Relaxed structures: In0.9375Ga0.0625As/In0.25Al0.75As0.4375Sb0.5625 on In0.625Al0.375As(001)

Each layer is strained to the substrate's lattice, and an alloy is one quasirandom cell.

Bulk In0.25Al0.75As0.4375Sb0.5625, strained in its (001) plane (12 Al, 7 As, 4 In and 9 Sb atoms), relaxed in r2SCAN+rVV10:
32
Lattice="8.3835 0 0 0 8.3835 0 0 0 12.2807" pbc="T T T"
Al 4.31 4.219 0.647
Al 4.224 8.348 0.747
Al 8.251 4.226 0.823
Al 0.001 8.344 0.924
Sb 2.136 4.245 2.2
As 6.228 4.272 2.204
As 2.146 8.31 2.16
As 6.262 8.293 2.18
Al 6.276 6.3 3.606
In 6.232 2.074 3.701
Al 2.095 6.417 3.715
In 2.174 1.969 3.82
Sb 4.234 6.414 5.222
Sb 8.329 6.338 5.289
As 4.248 1.953 5.389
Sb 8.351 2.072 5.498
In 4.211 4.14 6.78
Al 4.317 0.051 6.911
Al 8.352 4.262 6.939
Al 8.23 8.338 7.054
Sb 2.137 8.307 8.407
As 6.214 0.002 8.507
Sb 2.069 4.284 8.497
Sb 6.301 4.187 8.583
Al 6.187 1.964 10.034
Al 6.173 6.414 10.009
In 2.181 2.077 10.138
Al 2.232 6.321 10.122
Sb 8.361 6.332 11.521
As 4.241 6.323 11.553
Sb 8.26 2.049 11.654
As 4.323 2.057 11.656

A superlattice of the two layers (18 Al, 35 As, 1 Ga, 29 In and 13 Sb atoms), relaxed in r2SCAN:
96
Lattice="8.3835 0 0 0 8.3835 0 0 0 37.0249" pbc="T T T"
In 4.182 4.151 0.721
In 4.208 0.041 0.757
In 0.015 4.251 0.78
In 8.367 8.335 0.806
As 2.109 0.008 2.335
As 2.115 4.185 2.338
As 6.274 4.199 2.307
As 6.274 8.38 2.356
In 2.091 2.095 3.933
In 6.296 2.112 3.893
In 2.119 6.289 3.893
In 6.268 6.275 3.896
As 0.001 6.285 5.432
As 4.216 2.099 5.485
As 8.363 2.1 5.494
As 4.195 6.285 5.474
In 4.218 4.204 7.048
In 8.36 4.219 7.036
In 4.22 8.371 7.042
In 8.358 8.357 7.029
As 2.094 4.19 8.56
As 2.094 8.382 8.557
As 6.293 4.29 8.659
As 6.293 8.282 8.657
In 2.094 2.095 10.112
In 6.293 2.093 10.117
In 2.096 6.285 10.113
Ga 6.29 6.286 10.12
As 4.289 6.283 11.576
As 8.289 6.282 11.579
As 0.004 2.095 11.671
As 4.191 2.094 11.666
In 4.216 4.211 13.194
In 8.362 4.21 13.199
In 4.201 8.357 13.186
In 8.375 8.358 13.188
As 2.099 4.201 14.743
As 6.287 4.182 14.79
As 2.097 8.364 14.751
As 6.287 8.381 14.753
In 2.101 2.096 16.316
In 6.283 2.07 16.336
In 2.093 6.277 16.329
In 6.293 6.301 16.317
As 4.192 2.075 17.931
As 8.383 2.08 17.912
As 4.201 6.292 17.893
As 8.377 6.285 17.906
Al 4.265 4.203 19.215
Al 8.306 4.184 19.222
Al 0.003 8.371 19.246
Al 4.19 8.354 19.265
As 6.283 4.247 20.627
As 2.084 8.313 20.61
As 6.301 8.317 20.583
Sb 2.097 4.241 20.727
Al 6.312 6.303 22.004
In 6.265 2.07 22.147
Al 2.061 6.436 22.182
In 2.143 1.946 22.295
Sb 4.251 6.419 23.62
As 4.255 1.947 23.815
Sb 8.31 6.345 23.755
Sb 8.342 2.071 23.985
In 4.214 4.145 25.199
Al 4.322 0.044 25.336
Al 8.349 4.27 25.401
Al 8.223 8.334 25.518
Sb 2.143 8.304 26.843
As 6.204 0.002 26.948
Sb 2.079 4.29 26.939
Sb 6.292 4.191 27.03
Al 6.172 6.422 28.45
Al 6.186 1.961 28.473
In 2.177 2.076 28.579
Al 2.23 6.327 28.565
As 4.244 6.334 29.984
Sb 8.356 6.349 29.97
Sb 8.253 2.037 30.104
As 4.327 2.055 30.087
Al 4.322 4.225 31.337
Al 8.232 4.23 31.53
Al 4.227 8.351 31.464
Al 8.377 8.345 31.686
Sb 2.143 4.254 32.849
As 6.213 4.286 32.922
As 2.171 8.322 32.893
As 6.233 8.294 32.941
In 6.186 2.098 34.443
Al 6.246 6.29 34.368
Al 2.131 6.388 34.397
In 2.219 2.021 34.509
Sb 8.375 6.308 35.928
Sb 4.195 6.305 36.002
Sb 8.376 2.089 36.118
As 4.221 2.081 36.165
